Relaxed structures from a DFT study of an adlayer of NH on N-terminated ε-TaN(10-11)

They can include metastable forms and reference structures, such as a clean host or a free molecule. Learned potentials proposed many of the starting structures, and made any amorphous part.

A slab (H14N62Ta48), relaxed in rev-vdW-DF2 with the first 56 atoms held:
124
Lattice="10.7408 0 0 0 10.4199 0 0 0 25" pbc="T T F"
N 3.712 1.023 6
N 9.083 3.628 6
N 3.712 6.233 6
N 9.083 8.838 6
Ta 5.541 0 6.553
Ta 0.17 2.605 6.553
Ta 5.541 5.21 6.553
Ta 0.17 7.815 6.553
Ta 2.224 0 6.961
N 7.594 0.559 6.961
Ta 7.594 2.605 6.961
N 2.224 3.164 6.961
Ta 2.224 5.21 6.961
N 7.594 5.769 6.961
Ta 7.594 7.815 6.961
N 2.224 8.374 6.961
Ta 9.648 0 7.369
Ta 4.277 2.605 7.369
Ta 9.648 5.21 7.369
Ta 4.277 7.815 7.369
N 0.735 1.023 7.922
N 6.106 3.628 7.922
N 0.735 6.233 7.922
N 6.106 8.838 7.922
N 5.292 1.023 8.447
N 10.662 3.628 8.447
N 5.292 6.233 8.447
N 10.662 8.838 8.447
Ta 7.12 0 9
Ta 1.75 2.605 9
Ta 7.12 5.21 9
Ta 1.75 7.815 9
Ta 3.803 0 9.408
N 9.174 0.559 9.408
Ta 9.174 2.605 9.408
N 3.803 3.164 9.408
Ta 3.803 5.21 9.408
N 9.174 5.769 9.408
Ta 9.174 7.815 9.408
N 3.803 8.374 9.408
Ta 0.486 0 9.816
Ta 5.857 2.605 9.816
Ta 0.486 5.21 9.816
Ta 5.857 7.815 9.816
N 2.315 1.023 10.369
N 7.685 3.628 10.369
N 2.315 6.233 10.369
N 7.685 8.838 10.369
N 6.872 1.023 10.894
N 1.501 3.628 10.894
N 6.872 6.233 10.894
N 1.501 8.838 10.894
Ta 8.7 0 11.447
Ta 3.33 2.605 11.447
Ta 8.7 5.21 11.447
Ta 3.33 7.815 11.447
N 5.358 3.185 11.833
Ta 5.361 5.213 11.783
N 0.016 5.771 11.848
Ta 5.373 10.414 11.799
N 0.05 0.568 11.852
Ta 0.004 2.603 11.86
Ta 0.012 7.817 11.861
N 5.382 8.371 11.857
Ta 2.177 10.374 12.242
Ta 7.399 2.614 12.293
Ta 2.105 5.189 12.284
Ta 7.415 7.828 12.27
N 3.922 1.042 12.64
N 3.9 6.208 12.7
N 9.272 3.628 12.867
N 9.26 8.868 12.852
N 3.132 8.728 13.346
N 8.444 1.023 13.431
N 2.915 3.479 13.421
N 8.405 6.267 13.381
Ta 10.388 0.076 13.883
Ta 4.75 2.474 13.907
Ta 10.272 5.299 13.911
Ta 4.832 7.502 14.01
N 1.814 0.365 14.208
N 6.657 3.213 14.151
N 1.58 5.8 14.246
Ta 1.55 7.779 14.217
N 6.692 8.513 14.226
Ta 6.88 5.178 14.434
Ta 6.954 0.172 14.695
Ta 1.638 2.263 14.821
Ta 9.055 7.907 14.762
N 4.904 0.562 14.892
Ta 8.987 2.639 14.854
N 0.14 3.697 15.049
N 4.911 5.566 15.065
N 6.849 7.42 15.188
N 0.116 8.949 15.156
Ta 2.977 4.893 15.54
N 10.444 1.316 15.578
N 8.451 4.447 15.564
Ta 3.105 10.023 15.641
N 3.717 2.969 15.657
N 10.055 6.48 15.686
N 3.794 8.032 15.706
N 8.366 9.477 15.791
N 7.632 1.565 15.984
N 1.226 8.838 16.016
N 1.055 3.808 16.119
H 6.599 7.727 16.139
N 5.186 0.102 16.238
H 8.949 5.082 16.202
N 5.795 5.431 16.197
H 0.089 6.446 16.356
H 8.944 10.006 16.442
H 10.471 0.831 16.481
H 3.871 2.514 16.563
H 3.966 7.488 16.566
N 2.363 0.968 16.711
H 5.566 4.546 16.677
H 1.078 8.183 16.797
H 5.279 0.911 16.877
H 7.838 1.311 16.956
H 0.656 3.711 17.058
N 2.935 5.505 17.236
H 1.947 1.288 17.584
H 2.879 5.753 18.221

A slab (H16N64Ta48), relaxed in rev-vdW-DF2 with the first 56 atoms held:
128
Lattice="10.7408 0 0 0 10.4199 0 0 0 25" pbc="T T F"
N 3.712 1.023 6
N 9.083 3.628 6
N 3.712 6.233 6
N 9.083 8.838 6
Ta 5.541 0 6.553
Ta 0.17 2.605 6.553
Ta 5.541 5.21 6.553
Ta 0.17 7.815 6.553
Ta 2.224 0 6.961
N 7.594 0.559 6.961
Ta 7.594 2.605 6.961
N 2.224 3.164 6.961
Ta 2.224 5.21 6.961
N 7.594 5.769 6.961
Ta 7.594 7.815 6.961
N 2.224 8.374 6.961
Ta 9.648 0 7.369
Ta 4.277 2.605 7.369
Ta 9.648 5.21 7.369
Ta 4.277 7.815 7.369
N 0.735 1.023 7.922
N 6.106 3.628 7.922
N 0.735 6.233 7.922
N 6.106 8.838 7.922
N 5.292 1.023 8.447
N 10.662 3.628 8.447
N 5.292 6.233 8.447
N 10.662 8.838 8.447
Ta 7.12 0 9
Ta 1.75 2.605 9
Ta 7.12 5.21 9
Ta 1.75 7.815 9
Ta 3.803 0 9.408
N 9.174 0.559 9.408
Ta 9.174 2.605 9.408
N 3.803 3.164 9.408
Ta 3.803 5.21 9.408
N 9.174 5.769 9.408
Ta 9.174 7.815 9.408
N 3.803 8.374 9.408
Ta 0.486 0 9.816
Ta 5.857 2.605 9.816
Ta 0.486 5.21 9.816
Ta 5.857 7.815 9.816
N 2.315 1.023 10.369
N 7.685 3.628 10.369
N 2.315 6.233 10.369
N 7.685 8.838 10.369
N 6.872 1.023 10.894
N 1.501 3.628 10.894
N 6.872 6.233 10.894
N 1.501 8.838 10.894
Ta 8.7 0 11.447
Ta 3.33 2.605 11.447
Ta 8.7 5.21 11.447
Ta 3.33 7.815 11.447
N 0.001 0.559 11.829
Ta 10.73 2.586 11.753
N 5.389 3.152 11.844
Ta 0.003 7.793 11.813
Ta 5.355 5.199 11.857
N 0.029 5.763 11.929
N 5.394 8.375 11.851
Ta 5.342 10.415 11.886
Ta 2.071 0.005 12.294
Ta 7.492 2.544 12.263
Ta 2.123 5.23 12.33
Ta 7.5 7.763 12.284
N 9.25 3.589 12.566
N 3.912 6.288 12.736
N 9.279 8.819 12.664
N 3.848 1.064 12.815
N 3.088 3.644 13.269
N 3.046 8.893 13.317
N 8.404 0.898 13.387
N 8.373 6.077 13.402
Ta 4.891 2.642 13.92
Ta 4.842 7.896 13.96
Ta 10.109 10.136 14.015
Ta 9.924 4.778 14.105
N 1.249 0.696 14.163
N 7.026 3.045 14.184
N 7.025 8.237 14.21
Ta 1.556 2.709 14.304
Ta 6.712 5.021 14.41
N 2.021 5.804 14.395
Ta 6.759 10.226 14.392
Ta 1.487 7.967 14.524
N 0.694 6.051 14.801
N 10.173 2.837 14.869
N 10.157 8.292 15.076
N 5.286 1.099 15.213
N 5.187 6.293 15.212
N 1.381 10.139 15.226
Ta 8.348 2.063 15.548
N 3.052 2.775 15.597
N 0.322 3.647 15.643
Ta 3.579 4.931 15.593
Ta 8.345 7.3 15.58
N 3.214 8.117 15.638
N 8.898 0.09 15.657
N 5.356 3.906 15.69
N 8.719 5.229 15.71
N 5.438 9.162 15.743
Ta 3.675 10.17 15.656
H 0.621 6.051 15.833
N 6.409 1.199 16.048
N 6.329 6.367 16.025
H 1.055 0.088 16.132
N 0.236 8.042 16.233
H 5.642 3.19 16.367
H 5.717 8.421 16.396
H 3.12 2.36 16.537
H 3.339 7.593 16.512
H 8.954 9.985 16.54
H 8.759 4.725 16.607
H 0.165 3.609 16.66
H 6.282 0.611 16.883
H 6.214 5.809 16.881
H 0.161 8.802 16.926
N 8.596 2.608 17.265
N 3.083 5.309 17.27
N 8.222 7.952 17.262
N 3.405 0.194 17.371
H 7.991 8.205 18.22
H 8.629 2.816 18.261
H 2.874 5.417 18.258
H 3.38 0.26 18.386

A slab (H16N64Ta48), relaxed in rev-vdW-DF2 with the first 56 atoms held:
128
Lattice="10.7408 0 0 0 10.4199 0 0 0 25" pbc="T T F"
N 3.712 1.023 6
N 9.083 3.628 6
N 3.712 6.233 6
N 9.083 8.838 6
Ta 5.541 0 6.553
Ta 0.17 2.605 6.553
Ta 5.541 5.21 6.553
Ta 0.17 7.815 6.553
Ta 2.224 0 6.961
N 7.594 0.559 6.961
Ta 7.594 2.605 6.961
N 2.224 3.164 6.961
Ta 2.224 5.21 6.961
N 7.594 5.769 6.961
Ta 7.594 7.815 6.961
N 2.224 8.374 6.961
Ta 9.648 0 7.369
Ta 4.277 2.605 7.369
Ta 9.648 5.21 7.369
Ta 4.277 7.815 7.369
N 0.735 1.023 7.922
N 6.106 3.628 7.922
N 0.735 6.233 7.922
N 6.106 8.838 7.922
N 5.292 1.023 8.447
N 10.662 3.628 8.447
N 5.292 6.233 8.447
N 10.662 8.838 8.447
Ta 7.12 0 9
Ta 1.75 2.605 9
Ta 7.12 5.21 9
Ta 1.75 7.815 9
Ta 3.803 0 9.408
N 9.174 0.559 9.408
Ta 9.174 2.605 9.408
N 3.803 3.164 9.408
Ta 3.803 5.21 9.408
N 9.174 5.769 9.408
Ta 9.174 7.815 9.408
N 3.803 8.374 9.408
Ta 0.486 0 9.816
Ta 5.857 2.605 9.816
Ta 0.486 5.21 9.816
Ta 5.857 7.815 9.816
N 2.315 1.023 10.369
N 7.685 3.628 10.369
N 2.315 6.233 10.369
N 7.685 8.838 10.369
N 6.872 1.023 10.894
N 1.501 3.628 10.894
N 6.872 6.233 10.894
N 1.501 8.838 10.894
Ta 8.7 0 11.447
Ta 3.33 2.605 11.447
Ta 8.7 5.21 11.447
Ta 3.33 7.815 11.447
Ta 10.728 2.575 11.789
N 5.396 3.151 11.832
Ta 5.349 5.196 11.838
Ta 10.711 7.831 11.805
N 5.384 8.374 11.847
Ta 5.333 10.414 11.818
N 0.015 0.538 11.884
N 0.03 5.79 11.951
Ta 7.525 2.553 12.307
Ta 7.478 7.777 12.273
Ta 2.088 10.411 12.318
Ta 2.126 5.198 12.352
N 9.27 3.634 12.572
N 9.226 8.826 12.63
N 3.91 6.272 12.698
N 3.888 1.049 12.758
N 3.087 8.832 13.213
N 8.412 0.89 13.405
N 3.046 3.585 13.353
N 8.313 6.118 13.376
Ta 4.891 2.635 13.869
Ta 4.784 7.884 13.965
Ta 9.969 4.987 14.071
N 7.067 3.054 14.216
N 6.89 8.249 14.165
Ta 10.142 10.105 14.214
N 1.617 0.318 14.308
Ta 6.69 5.003 14.438
N 2.097 5.968 14.363
Ta 1.495 7.992 14.366
Ta 6.7 10.251 14.412
Ta 1.202 2.34 14.525
N 9.927 3.177 14.846
N 10.068 8.168 14.906
N 0.818 6.124 14.991
N 5.229 1.161 15.196
N 5.065 6.25 15.156
Ta 3.422 4.721 15.543
Ta 8.198 7.337 15.539
N 8.655 5.339 15.646
N 3.059 8.302 15.586
N 5.258 9.253 15.636
N 8.479 10.171 15.594
Ta 3.473 10.384 15.556
N 10.522 1.209 15.707
Ta 8.465 1.915 15.662
N 2.813 2.691 15.712
N 0.168 3.77 15.664
N 5.27 3.879 15.652
N 0.216 8.796 15.808
N 6.344 1.207 16.047
H 0.911 5.97 16.005
N 6.186 6.381 16.019
H 5.592 3.17 16.326
H 5.414 8.53 16.352
H 0.108 0.667 16.514
H 8.718 4.839 16.543
H 3.103 7.841 16.504
H 8.508 9.703 16.512
H 2.724 2.406 16.698
H 10.67 3.752 16.667
H 10.697 8.704 16.8
H 6.18 0.622 16.876
H 6.047 5.839 16.882
N 2.932 5.249 17.196
N 3.126 0.232 17.287
N 8.466 2.597 17.342
N 8.377 7.752 17.299
H 2.703 5.366 18.18
H 2.992 0.238 18.294
H 8.41 2.874 18.32
H 8.326 7.915 18.302

A slab (H18N66Ta48), relaxed in rev-vdW-DF2 with the first 56 atoms held:
132
Lattice="10.7408 0 0 0 10.4199 0 0 0 25" pbc="T T F"
N 3.712 1.023 6
N 9.083 3.628 6
N 3.712 6.233 6
N 9.083 8.838 6
Ta 5.541 0 6.553
Ta 0.17 2.605 6.553
Ta 5.541 5.21 6.553
Ta 0.17 7.815 6.553
Ta 2.224 0 6.961
N 7.594 0.559 6.961
Ta 7.594 2.605 6.961
N 2.224 3.164 6.961
Ta 2.224 5.21 6.961
N 7.594 5.769 6.961
Ta 7.594 7.815 6.961
N 2.224 8.374 6.961
Ta 9.648 0 7.369
Ta 4.277 2.605 7.369
Ta 9.648 5.21 7.369
Ta 4.277 7.815 7.369
N 0.735 1.023 7.922
N 6.106 3.628 7.922
N 0.735 6.233 7.922
N 6.106 8.838 7.922
N 5.292 1.023 8.447
N 10.662 3.628 8.447
N 5.292 6.233 8.447
N 10.662 8.838 8.447
Ta 7.12 0 9
Ta 1.75 2.605 9
Ta 7.12 5.21 9
Ta 1.75 7.815 9
Ta 3.803 0 9.408
N 9.174 0.559 9.408
Ta 9.174 2.605 9.408
N 3.803 3.164 9.408
Ta 3.803 5.21 9.408
N 9.174 5.769 9.408
Ta 9.174 7.815 9.408
N 3.803 8.374 9.408
Ta 0.486 0 9.816
Ta 5.857 2.605 9.816
Ta 0.486 5.21 9.816
Ta 5.857 7.815 9.816
N 2.315 1.023 10.369
N 7.685 3.628 10.369
N 2.315 6.233 10.369
N 7.685 8.838 10.369
N 6.872 1.023 10.894
N 1.501 3.628 10.894
N 6.872 6.233 10.894
N 1.501 8.838 10.894
Ta 8.7 0 11.447
Ta 3.33 2.605 11.447
Ta 8.7 5.21 11.447
Ta 3.33 7.815 11.447
N -0.001 0.57 11.845
Ta 10.689 2.595 11.814
Ta 5.352 5.231 11.822
N 5.404 8.39 11.841
Ta 5.348 0.007 11.865
N 5.366 3.197 11.883
N 0.045 5.78 11.931
Ta 10.735 7.831 11.861
Ta 7.5 7.824 12.248
Ta 2.113 10.392 12.232
Ta 7.437 2.587 12.32
Ta 2.153 5.186 12.376
N 3.862 1.045 12.74
N 9.214 3.633 12.746
N 9.257 8.858 12.703
N 3.97 6.277 12.785
N 8.41 6.193 13.211
N 3.093 8.837 13.232
N 2.905 3.498 13.32
N 8.401 1.02 13.44
Ta 10.026 5.141 13.948
Ta 4.891 7.995 14.004
Ta 10.142 10.306 14.016
N 1.457 0.469 14.079
Ta 4.632 2.556 14.077
N 6.625 3.405 14.149
N 7.018 8.284 14.156
N 2.122 5.84 14.415
Ta 6.759 10.346 14.449
Ta 1.27 2.47 14.513
Ta 7.043 5.43 14.482
Ta 1.566 7.947 14.472
N 0.855 5.952 15.007
N 1.863 9.994 15.098
N 10.371 8.42 15.168
N 10.319 3.561 15.286
N 5.5 6.488 15.321
N 3.026 1.819 15.444
N 7.362 3.576 15.371
N 5.41 1.268 15.493
N 8.983 5.907 15.554
N 3.351 8.016 15.613
N 8.577 10.111 15.572
N 10.635 1.161 15.694
N 4.514 3.907 15.726
Ta 3.666 5.656 15.788
Ta 8.352 7.914 15.809
N 5.544 9.234 15.785
Ta 8.778 2.013 15.893
H 1.295 10.149 15.942
H 0.874 5.601 15.981
Ta 3.794 10.288 16.006
N 6.653 1.221 16.123
H 6.682 3.513 16.148
N 0.745 3.63 16.143
N 6.571 6.623 16.23
H 3.156 2.373 16.294
N 0.496 8.317 16.268
H 9.086 5.401 16.443
H 5.79 8.502 16.461
H 0.103 0.701 16.589
H 4.687 3.442 16.624
H 3.41 7.852 16.631
H 8.757 10.049 16.59
H 0.152 7.599 16.919
H 6.588 0.634 16.964
H 0.554 3.151 17.031
H 6.408 6.114 17.105
N 3.3 5.817 17.539
N 8.463 8.045 17.614
N 8.839 2.313 17.653
N 3.512 10.35 17.767
H 2.999 5.858 18.508
H 8.101 8.154 18.561
H 8.888 2.398 18.665
H 3.396 10.355 18.776

A slab (H18N66Ta48), relaxed in rev-vdW-DF2 with the first 56 atoms held:
132
Lattice="10.7408 0 0 0 10.4199 0 0 0 25" pbc="T T F"
N 3.712 1.023 6
N 9.083 3.628 6
N 3.712 6.233 6
N 9.083 8.838 6
Ta 5.541 0 6.553
Ta 0.17 2.605 6.553
Ta 5.541 5.21 6.553
Ta 0.17 7.815 6.553
Ta 2.224 0 6.961
N 7.594 0.559 6.961
Ta 7.594 2.605 6.961
N 2.224 3.164 6.961
Ta 2.224 5.21 6.961
N 7.594 5.769 6.961
Ta 7.594 7.815 6.961
N 2.224 8.374 6.961
Ta 9.648 0 7.369
Ta 4.277 2.605 7.369
Ta 9.648 5.21 7.369
Ta 4.277 7.815 7.369
N 0.735 1.023 7.922
N 6.106 3.628 7.922
N 0.735 6.233 7.922
N 6.106 8.838 7.922
N 5.292 1.023 8.447
N 10.662 3.628 8.447
N 5.292 6.233 8.447
N 10.662 8.838 8.447
Ta 7.12 0 9
Ta 1.75 2.605 9
Ta 7.12 5.21 9
Ta 1.75 7.815 9
Ta 3.803 0 9.408
N 9.174 0.559 9.408
Ta 9.174 2.605 9.408
N 3.803 3.164 9.408
Ta 3.803 5.21 9.408
N 9.174 5.769 9.408
Ta 9.174 7.815 9.408
N 3.803 8.374 9.408
Ta 0.486 0 9.816
Ta 5.857 2.605 9.816
Ta 0.486 5.21 9.816
Ta 5.857 7.815 9.816
N 2.315 1.023 10.369
N 7.685 3.628 10.369
N 2.315 6.233 10.369
N 7.685 8.838 10.369
N 6.872 1.023 10.894
N 1.501 3.628 10.894
N 6.872 6.233 10.894
N 1.501 8.838 10.894
Ta 8.7 0 11.447
Ta 3.33 2.605 11.447
Ta 8.7 5.21 11.447
Ta 3.33 7.815 11.447
N 0.003 0.567 11.848
Ta 10.695 2.592 11.814
Ta 5.356 5.236 11.826
Ta 10.728 7.832 11.834
N 5.363 3.2 11.875
N 0.049 5.779 11.931
N 5.405 8.379 11.857
Ta 5.354 10.415 11.871
Ta 2.118 10.387 12.246
Ta 7.429 2.598 12.315
Ta 7.502 7.82 12.268
Ta 2.159 5.183 12.382
N 9.256 8.873 12.648
N 3.872 1.04 12.745
N 9.212 3.626 12.737
N 3.968 6.266 12.787
N 8.447 6.192 13.203
N 2.904 3.498 13.326
N 3.082 8.812 13.256
N 8.384 1.042 13.455
Ta 10.03 5.119 13.939
Ta 4.908 7.965 14.046
Ta 10.103 10.342 13.994
N 1.448 0.416 14.108
Ta 4.632 2.571 14.072
N 6.59 3.492 14.113
N 7.081 8.198 14.21
N 2.137 5.854 14.426
Ta 1.277 2.451 14.496
Ta 7.078 5.55 14.529
Ta 1.562 7.956 14.478
Ta 6.786 10.272 14.465
N 10.348 8.44 14.849
N 0.85 5.968 14.965
N 1.849 9.976 15.169
N 7.338 3.638 15.33
N 10.323 3.552 15.267
N 5.437 1.242 15.438
N 3.033 1.8 15.432
N 5.499 6.52 15.434
N 9.005 5.886 15.572
N 8.598 10.057 15.612
N 10.611 1.165 15.688
N 4.508 3.886 15.75
N 3.317 8.02 15.67
Ta 3.671 5.639 15.824
N 5.548 9.217 15.801
Ta 8.761 2.062 15.851
H 0.828 5.787 15.978
Ta 8.541 7.917 16.015
H 1.296 10.252 15.99
Ta 3.811 10.277 16.016
N 6.678 1.224 16.082
N 0.756 3.621 16.107
H 6.659 3.583 16.111
N 0.008 8.131 16.201
H 3.144 2.356 16.284
N 6.613 6.61 16.305
H 9.117 5.344 16.439
H 5.846 8.516 16.489
H 0.05 0.798 16.629
H 4.647 3.401 16.643
H 8.671 10.208 16.634
H 3.408 7.822 16.679
H 0.194 8.975 16.768
H 6.604 0.673 16.946
H 0.568 3.181 17.015
H 6.452 6.116 17.19
N 8.823 2.375 17.611
N 3.258 5.778 17.564
N 8.326 8.201 17.796
N 3.526 10.372 17.777
H 2.949 5.805 18.53
H 8.843 2.475 18.623
H 8.502 8.443 18.769
H 3.478 10.378 18.792

A slab (H18N66Ta48), relaxed in rev-vdW-DF2 with the first 56 atoms held:
132
Lattice="10.7408 0 0 0 10.4199 0 0 0 25" pbc="T T F"
N 3.712 1.023 6
N 9.083 3.628 6
N 3.712 6.233 6
N 9.083 8.838 6
Ta 5.541 0 6.553
Ta 0.17 2.605 6.553
Ta 5.541 5.21 6.553
Ta 0.17 7.815 6.553
Ta 2.224 0 6.961
N 7.594 0.559 6.961
Ta 7.594 2.605 6.961
N 2.224 3.164 6.961
Ta 2.224 5.21 6.961
N 7.594 5.769 6.961
Ta 7.594 7.815 6.961
N 2.224 8.374 6.961
Ta 9.648 0 7.369
Ta 4.277 2.605 7.369
Ta 9.648 5.21 7.369
Ta 4.277 7.815 7.369
N 0.735 1.023 7.922
N 6.106 3.628 7.922
N 0.735 6.233 7.922
N 6.106 8.838 7.922
N 5.292 1.023 8.447
N 10.662 3.628 8.447
N 5.292 6.233 8.447
N 10.662 8.838 8.447
Ta 7.12 0 9
Ta 1.75 2.605 9
Ta 7.12 5.21 9
Ta 1.75 7.815 9
Ta 3.803 0 9.408
N 9.174 0.559 9.408
Ta 9.174 2.605 9.408
N 3.803 3.164 9.408
Ta 3.803 5.21 9.408
N 9.174 5.769 9.408
Ta 9.174 7.815 9.408
N 3.803 8.374 9.408
Ta 0.486 0 9.816
Ta 5.857 2.605 9.816
Ta 0.486 5.21 9.816
Ta 5.857 7.815 9.816
N 2.315 1.023 10.369
N 7.685 3.628 10.369
N 2.315 6.233 10.369
N 7.685 8.838 10.369
N 6.872 1.023 10.894
N 1.501 3.628 10.894
N 6.872 6.233 10.894
N 1.501 8.838 10.894
Ta 8.7 0 11.447
Ta 3.33 2.605 11.447
Ta 8.7 5.21 11.447
Ta 3.33 7.815 11.447
Ta 10.7 2.58 11.809
Ta 5.345 5.233 11.83
Ta 10.719 7.832 11.822
N 5.402 8.397 11.837
Ta 5.35 0.019 11.852
N 0.01 0.55 11.865
N 5.387 3.2 11.892
N 0.033 5.783 11.941
Ta 7.447 2.591 12.321
Ta 7.49 7.826 12.26
Ta 2.12 10.396 12.29
Ta 2.154 5.183 12.355
N 9.223 3.628 12.732
N 9.25 8.852 12.695
N 3.878 1.052 12.775
N 3.96 6.282 12.793
N 8.357 6.168 13.235
N 3.088 8.824 13.197
N 2.963 3.529 13.277
N 8.425 1.039 13.398
Ta 9.994 5.127 13.941
Ta 4.876 8.065 13.963
Ta 10.194 10.288 13.977
Ta 4.683 2.61 14.095
N 1.566 0.227 14.236
N 6.696 3.411 14.17
N 7.01 8.351 14.2
Ta 6.793 10.36 14.349
N 2.059 5.908 14.355
Ta 1.532 7.961 14.383
Ta 1.268 2.344 14.467
Ta 6.972 5.459 14.537
N 0.799 6.016 14.982
N 10.37 8.46 15.074
N 10.391 3.54 15.255
N 3.053 1.978 15.404
N 7.436 3.602 15.382
N 5.465 6.66 15.366
N 3.214 8.09 15.529
N 5.196 9.552 15.52
N 8.61 10.131 15.54
N 4.539 4.09 15.633
N 8.96 5.909 15.558
N 10.708 1.15 15.688
Ta 3.619 5.795 15.732
Ta 8.395 7.919 15.796
N 5.563 1.681 15.903
Ta 8.914 2.042 15.908
Ta 3.274 10.402 15.872
N 6.846 1.23 16.04
N 0.864 3.644 16.044
H 0.849 5.673 15.957
N 0.586 8.579 16.096
H 3.134 2.559 16.239
H 6.773 3.521 16.17
H 0.382 0.443 16.314
N 6.546 6.761 16.261
H 5.483 8.953 16.31
H 9.075 5.409 16.45
H 8.851 10.046 16.544
H 4.693 3.673 16.56
H 3.229 8.022 16.559
H 6.905 0.647 16.883
N 4.752 1.281 16.91
H 0.72 3.173 16.947
H 0.354 8.021 16.928
H 6.346 6.3 17.155
N 3.25 5.912 17.488
N 2.582 10.153 17.497
H 5.3 0.812 17.645
N 8.572 8.07 17.595
N 8.944 2.356 17.669
H 2.93 5.925 18.451
H 2.248 10.089 18.453
H 8.286 8.184 18.567
H 9.064 2.447 18.674

A slab (H18N66Ta48), relaxed in rev-vdW-DF2 with the first 56 atoms held:
132
Lattice="10.7408 0 0 0 10.4199 0 0 0 25" pbc="T T F"
N 3.712 1.023 6
N 9.083 3.628 6
N 3.712 6.233 6
N 9.083 8.838 6
Ta 5.541 0 6.553
Ta 0.17 2.605 6.553
Ta 5.541 5.21 6.553
Ta 0.17 7.815 6.553
Ta 2.224 0 6.961
N 7.594 0.559 6.961
Ta 7.594 2.605 6.961
N 2.224 3.164 6.961
Ta 2.224 5.21 6.961
N 7.594 5.769 6.961
Ta 7.594 7.815 6.961
N 2.224 8.374 6.961
Ta 9.648 0 7.369
Ta 4.277 2.605 7.369
Ta 9.648 5.21 7.369
Ta 4.277 7.815 7.369
N 0.735 1.023 7.922
N 6.106 3.628 7.922
N 0.735 6.233 7.922
N 6.106 8.838 7.922
N 5.292 1.023 8.447
N 10.662 3.628 8.447
N 5.292 6.233 8.447
N 10.662 8.838 8.447
Ta 7.12 0 9
Ta 1.75 2.605 9
Ta 7.12 5.21 9
Ta 1.75 7.815 9
Ta 3.803 0 9.408
N 9.174 0.559 9.408
Ta 9.174 2.605 9.408
N 3.803 3.164 9.408
Ta 3.803 5.21 9.408
N 9.174 5.769 9.408
Ta 9.174 7.815 9.408
N 3.803 8.374 9.408
Ta 0.486 0 9.816
Ta 5.857 2.605 9.816
Ta 0.486 5.21 9.816
Ta 5.857 7.815 9.816
N 2.315 1.023 10.369
N 7.685 3.628 10.369
N 2.315 6.233 10.369
N 7.685 8.838 10.369
N 6.872 1.023 10.894
N 1.501 3.628 10.894
N 6.872 6.233 10.894
N 1.501 8.838 10.894
Ta 8.7 0 11.447
Ta 3.33 2.605 11.447
Ta 8.7 5.21 11.447
Ta 3.33 7.815 11.447
Ta 10.726 2.577 11.827
Ta 5.295 5.27 11.839
Ta 10.717 7.848 11.816
N 0.021 0.542 11.853
N 5.378 3.236 11.868
N 10.739 5.808 11.868
N 5.405 8.361 11.867
Ta 5.352 10.407 11.852
Ta 7.51 2.573 12.233
Ta 2.146 10.414 12.236
Ta 2.062 5.212 12.334
Ta 7.498 7.775 12.288
N 9.257 3.636 12.708
N 3.922 1.079 12.761
N 3.834 6.298 12.816
N 9.258 8.834 12.783
N 8.336 6.101 13.251
N 3.104 8.839 13.269
N 8.429 1.018 13.4
N 2.965 3.672 13.472
Ta 4.829 2.672 13.972
N 6.825 3.395 13.965
Ta 10.001 5.11 13.952
Ta 4.795 7.84 14.031
Ta 10.211 10.354 13.985
N 1.557 0.544 14.092
N 1.151 5.978 14.144
N 6.95 8.063 14.261
Ta 1.288 2.535 14.47
Ta 6.843 10.254 14.478
Ta 6.803 5.511 14.633
Ta 1.731 8.082 14.651
N 7.668 3.615 15.05
N 5.535 1.226 15.249
N 2.035 10.164 15.151
N 10.388 3.609 15.292
N 4.948 6.253 15.33
N 10.559 8.49 15.288
N 1.881 6.114 15.368
N 8.662 10.18 15.532
N 3.109 2.343 15.56
N 8.921 5.92 15.612
N 10.729 1.2 15.711
N 5.236 3.898 15.674
Ta 8.564 7.931 15.667
N 3.493 8.291 15.725
Ta 8.886 2.032 15.829
Ta 3.32 4.534 15.842
H 7.08 3.553 15.91
N 5.712 9.313 15.941
N 6.716 1.345 16.014
H 1.472 10.317 15.999
Ta 3.979 10.383 15.996
N 0.823 3.777 16.096
H 1.234 5.971 16.162
N 5.966 6.423 16.326
H 5.855 8.391 16.39
H 5.477 3.294 16.474
H 9.03 5.451 16.519
H 3.673 7.696 16.537
N 0.656 8.57 16.458
H 8.791 10.019 16.547
H 0.151 0.63 16.555
H 3.11 2.085 16.568
H 6.601 0.822 16.89
H 0.716 3.272 16.985
H 5.779 5.79 17.117
H 0.362 7.821 17.1
N 8.403 8.057 17.447
N 8.847 2.392 17.582
N 3.239 4.758 17.614
N 3.701 0.267 17.739
H 7.989 8.097 18.375
H 8.858 2.519 18.59
H 3.199 4.783 18.63
H 3.712 0.279 18.754
